Relaxed structures from a DFT study of C on O's site in Al2O3 (R-3c)

They can include metastable forms, forms that only their symmetry keeps from distorting, and reference structures, such as a clean host or a free molecule. Many lattices were held, and may come from another functional. Learned potentials proposed many of the starting structures, and made any amorphous part.

A supercell with the defect (32 Al, 1 C and 47 O atoms, charge -2), relaxed in r2SCAN:
80
Lattice="4.7596 8.2438 0 9.5191 0 0 4.7596 -2.7479 -8.6642" pbc="T T T"
Al 9.505 0.036 -8.406
Al 14.282 -0.001 -8.429
Al 11.864 4.062 -8.433
Al 16.706 4.122 -8.371
C 14.943 4.119 -7.697
O 5.68 -1.367 -7.588
O 10.427 -1.348 -7.604
O 7.858 -0.1 -7.562
O 12.633 -0.113 -7.591
O 15.009 1.428 -7.596
O 10.247 1.487 -7.572
O 8.1 2.711 -7.586
O 12.724 2.694 -7.585
O 10.233 4.01 -7.578
O 12.602 5.62 -7.613
O 17.444 5.657 -7.577
Al 7.109 1.386 -6.725
Al 11.905 1.357 -6.719
Al 9.537 5.51 -6.724
Al 14.288 5.479 -6.587
Al 9.518 2.742 -6.262
Al 14.27 2.82 -6.323
Al 11.931 -1.376 -6.243
Al 7.125 -1.346 -6.247
O 11.133 0.109 -5.468
O 10.996 5.47 -5.464
O 4.047 -1.488 -5.419
O 8.779 -1.482 -5.404
O 6.416 0.12 -5.418
O 8.605 1.375 -5.409
O 13.351 1.399 -5.436
O 11.153 2.639 -5.397
O 6.437 2.655 -5.448
O 8.787 4.233 -5.422
O 13.529 4.244 -5.32
O 15.748 5.548 -5.334
Al 9.518 0.002 -4.563
Al 7.134 4.118 -4.572
Al 11.887 4.126 -4.555
Al 4.759 0.017 -4.384
Al 7.136 1.377 -4.108
Al 11.905 1.383 -4.116
Al 9.516 5.505 -4.102
Al 14.277 5.483 -4.008
O 3.208 0.007 -3.37
O 5.532 1.336 -3.352
O 10.288 6.914 -3.354
O 8.068 -0.003 -3.251
O 10.24 1.264 -3.263
O 7.881 2.866 -3.257
O 10.441 4.102 -3.279
O 12.629 2.841 -3.212
O 5.685 4.105 -3.224
O 7.868 5.379 -3.245
O 12.629 5.389 -3.231
O 15.003 6.988 -3.231
Al 4.788 2.62 -2.404
Al 9.524 2.748 -2.42
Al 7.211 6.947 -2.443
Al 11.798 6.901 -2.414
Al 9.509 -0.023 -1.933
Al 7.128 4.14 -1.933
Al 11.929 4.115 -1.944
O 11.187 5.57 -1.162
O 1.632 -0.104 -1.083
O 6.5 -0.033 -1.12
O 8.819 1.493 -1.093
O 10.987 2.745 -1.097
O 6.23 2.751 -1.076
O 4.038 3.975 -1.073
O 8.794 3.999 -1.093
O 6.371 5.596 -1.088
O 8.505 6.82 -1.106
O 13.36 6.865 -1.063
O 4.05 1.441 -0.974
Al 9.597 8.093 -0.462
Al 2.342 1.378 -0.23
Al 7.195 1.411 -0.24
Al 4.748 5.481 -0.247
Al 9.568 5.465 -0.23

A supercell with the defect (32 Al, 1 C and 47 O atoms, charge -2), relaxed in HSE06:
80
Lattice="4.7596 8.2438 0 9.5191 0 0 4.7596 -2.7479 -8.6642" pbc="T T T"
Al 9.504 0.035 -8.405
Al 14.282 -0.002 -8.427
Al 11.865 4.061 -8.432
Al 16.707 4.123 -8.367
C 14.942 4.119 -7.697
O 5.681 -1.367 -7.589
O 10.428 -1.348 -7.605
O 7.857 -0.1 -7.562
O 12.633 -0.114 -7.592
O 15.009 1.427 -7.597
O 10.247 1.486 -7.572
O 8.101 2.71 -7.585
O 12.724 2.694 -7.584
O 10.234 4.009 -7.577
O 12.601 5.62 -7.614
O 17.445 5.658 -7.574
Al 7.108 1.385 -6.727
Al 11.905 1.357 -6.721
Al 9.538 5.51 -6.724
Al 14.288 5.48 -6.586
Al 9.519 2.742 -6.26
Al 14.269 2.82 -6.322
Al 11.933 -1.376 -6.242
Al 7.125 -1.345 -6.245
O 11.133 0.108 -5.469
O 10.997 5.471 -5.464
O 4.047 -1.488 -5.419
O 8.78 -1.482 -5.405
O 6.417 0.121 -5.418
O 8.605 1.375 -5.409
O 13.35 1.4 -5.437
O 11.153 2.639 -5.396
O 6.438 2.656 -5.449
O 8.788 4.233 -5.421
O 13.528 4.245 -5.319
O 15.748 5.547 -5.335
Al 9.518 0.002 -4.564
Al 7.134 4.119 -4.574
Al 11.886 4.127 -4.556
Al 4.759 0.018 -4.384
Al 7.136 1.378 -4.107
Al 11.904 1.383 -4.116
Al 9.516 5.506 -4.101
Al 14.277 5.482 -4.005
O 3.207 0.008 -3.373
O 5.532 1.337 -3.354
O 10.288 6.915 -3.355
O 10.239 1.264 -3.263
O 7.881 2.867 -3.257
O 10.441 4.102 -3.279
O 8.068 -0.004 -3.25
O 12.63 2.841 -3.211
O 5.686 4.105 -3.225
O 7.868 5.38 -3.245
O 12.628 5.389 -3.231
O 15.002 6.988 -3.232
Al 4.79 2.621 -2.406
Al 9.524 2.747 -2.421
Al 7.21 6.948 -2.445
Al 11.796 6.9 -2.414
Al 9.508 -0.024 -1.931
Al 7.128 4.14 -1.932
Al 11.929 4.115 -1.943
O 11.187 5.569 -1.163
O 1.632 -0.104 -1.084
O 6.499 -0.034 -1.117
O 8.818 1.493 -1.093
O 10.987 2.744 -1.097
O 6.23 2.751 -1.078
O 4.039 3.975 -1.073
O 8.794 3.998 -1.093
O 6.37 5.596 -1.089
O 8.503 6.82 -1.107
O 13.359 6.864 -1.06
O 4.05 1.44 -0.973
Al 9.596 8.093 -0.463
Al 2.342 1.376 -0.231
Al 7.194 1.412 -0.24
Al 4.749 5.481 -0.248
Al 9.569 5.463 -0.231

A supercell with the defect (32 Al, 1 C and 47 O atoms, charge -2), relaxed in PBEsol:
80
Lattice="4.7596 8.2438 0 9.5191 0 0 4.7596 -2.7479 -8.6642" pbc="T T T"
Al 9.506 0.037 -8.405
Al 14.281 -0.003 -8.426
Al 11.867 4.065 -8.432
Al 16.704 4.119 -8.371
C 14.942 4.118 -7.695
O 5.682 -1.367 -7.588
O 10.427 -1.35 -7.603
O 7.857 -0.102 -7.563
O 12.632 -0.115 -7.589
O 15.007 1.429 -7.593
O 10.249 1.49 -7.573
O 8.102 2.708 -7.588
O 12.728 2.693 -7.589
O 10.233 4.009 -7.58
O 12.604 5.621 -7.612
O 17.442 5.657 -7.578
Al 7.109 1.386 -6.728
Al 11.905 1.357 -6.721
Al 9.537 5.509 -6.726
Al 14.286 5.481 -6.587
Al 9.519 2.742 -6.261
Al 14.271 2.819 -6.321
Al 11.932 -1.377 -6.24
Al 7.124 -1.346 -6.243
O 11.132 0.11 -5.468
O 10.996 5.468 -5.464
O 4.05 -1.486 -5.418
O 8.778 -1.484 -5.401
O 6.413 0.121 -5.416
O 8.604 1.375 -5.41
O 13.352 1.398 -5.435
O 11.154 2.638 -5.398
O 6.438 2.654 -5.448
O 8.787 4.234 -5.423
O 13.531 4.242 -5.318
O 15.747 5.551 -5.331
Al 9.518 0.002 -4.565
Al 7.133 4.118 -4.574
Al 11.887 4.125 -4.555
Al 4.758 0.018 -4.387
Al 7.136 1.377 -4.105
Al 11.904 1.383 -4.114
Al 9.516 5.505 -4.099
Al 14.277 5.483 -4.004
O 3.211 0.008 -3.366
O 8.071 -0.003 -3.252
O 5.531 1.332 -3.347
O 10.24 1.263 -3.262
O 7.88 2.867 -3.256
O 10.441 4.103 -3.278
O 10.284 6.918 -3.349
O 12.626 2.843 -3.212
O 5.684 4.101 -3.224
O 7.866 5.376 -3.246
O 12.625 5.391 -3.23
O 15.003 6.99 -3.231
Al 4.786 2.621 -2.405
Al 9.524 2.748 -2.421
Al 7.208 6.943 -2.447
Al 11.799 6.902 -2.416
Al 9.511 -0.022 -1.93
Al 7.128 4.138 -1.931
Al 11.927 4.117 -1.941
O 11.188 5.573 -1.157
O 1.635 -0.106 -1.081
O 6.503 -0.031 -1.128
O 8.821 1.494 -1.093
O 10.985 2.747 -1.096
O 6.229 2.752 -1.073
O 4.04 3.974 -1.076
O 8.793 3.996 -1.093
O 6.372 5.6 -1.095
O 8.508 6.815 -1.115
O 13.358 6.864 -1.065
O 4.049 1.443 -0.983
Al 9.597 8.095 -0.465
Al 4.75 5.482 -0.251
Al 2.343 1.38 -0.233
Al 7.194 1.41 -0.24
Al 9.565 5.465 -0.232

A supercell with the defect (32 Al, 1 C and 47 O atoms, charge -2), relaxed in RPBE:
80
Lattice="4.7596 8.2438 0 9.5191 0 0 4.7596 -2.7479 -8.6642" pbc="T T T"
Al 9.506 0.037 -8.407
Al 14.281 -0.002 -8.427
Al 11.868 4.065 -8.434
Al 16.7 4.118 -8.37
C 14.943 4.118 -7.694
O 5.678 -1.368 -7.588
O 10.422 -1.35 -7.602
O 7.86 -0.099 -7.564
O 12.634 -0.112 -7.59
O 15.01 1.426 -7.594
O 10.251 1.486 -7.573
O 8.096 2.709 -7.587
O 12.726 2.695 -7.589
O 10.235 4.013 -7.58
O 12.605 5.616 -7.612
O 17.442 5.652 -7.577
Al 7.109 1.386 -6.727
Al 11.906 1.357 -6.72
Al 9.537 5.509 -6.726
Al 14.288 5.478 -6.588
Al 9.519 2.742 -6.261
Al 14.272 2.82 -6.323
Al 11.932 -1.377 -6.241
Al 7.124 -1.346 -6.244
O 11.131 0.105 -5.467
O 11 5.469 -5.463
O 4.048 -1.48 -5.418
O 8.777 -1.481 -5.403
O 6.41 0.117 -5.416
O 8.607 1.374 -5.411
O 13.358 1.398 -5.435
O 11.153 2.641 -5.399
O 6.434 2.658 -5.449
O 8.785 4.231 -5.423
O 13.529 4.238 -5.32
O 15.751 5.549 -5.334
Al 9.518 0.001 -4.565
Al 7.133 4.118 -4.575
Al 11.886 4.125 -4.555
Al 4.759 0.018 -4.385
Al 7.135 1.376 -4.104
Al 11.906 1.383 -4.113
Al 9.516 5.507 -4.098
Al 14.277 5.482 -4.005
O 3.212 0.012 -3.359
O 8.067 -0.004 -3.252
O 5.533 1.33 -3.341
O 10.242 1.267 -3.262
O 7.882 2.863 -3.256
O 10.437 4.104 -3.278
O 10.281 6.917 -3.342
O 12.629 2.841 -3.213
O 5.68 4.1 -3.224
O 7.867 5.379 -3.247
O 12.627 5.395 -3.23
O 15.006 6.985 -3.231
Al 4.786 2.619 -2.405
Al 9.524 2.748 -2.421
Al 7.209 6.944 -2.447
Al 11.798 6.903 -2.415
Al 9.51 -0.023 -1.931
Al 7.128 4.138 -1.931
Al 11.927 4.118 -1.941
O 11.186 5.571 -1.155
O 1.633 -0.103 -1.082
O 6.498 -0.026 -1.133
O 8.819 1.49 -1.093
O 10.989 2.747 -1.097
O 6.232 2.753 -1.073
O 4.037 3.978 -1.076
O 8.791 4.001 -1.093
O 6.37 5.597 -1.095
O 8.514 6.815 -1.12
O 13.36 6.865 -1.065
O 4.045 1.439 -0.99
Al 9.596 8.095 -0.461
Al 4.749 5.483 -0.251
Al 2.344 1.379 -0.235
Al 7.194 1.409 -0.241
Al 9.565 5.467 -0.231
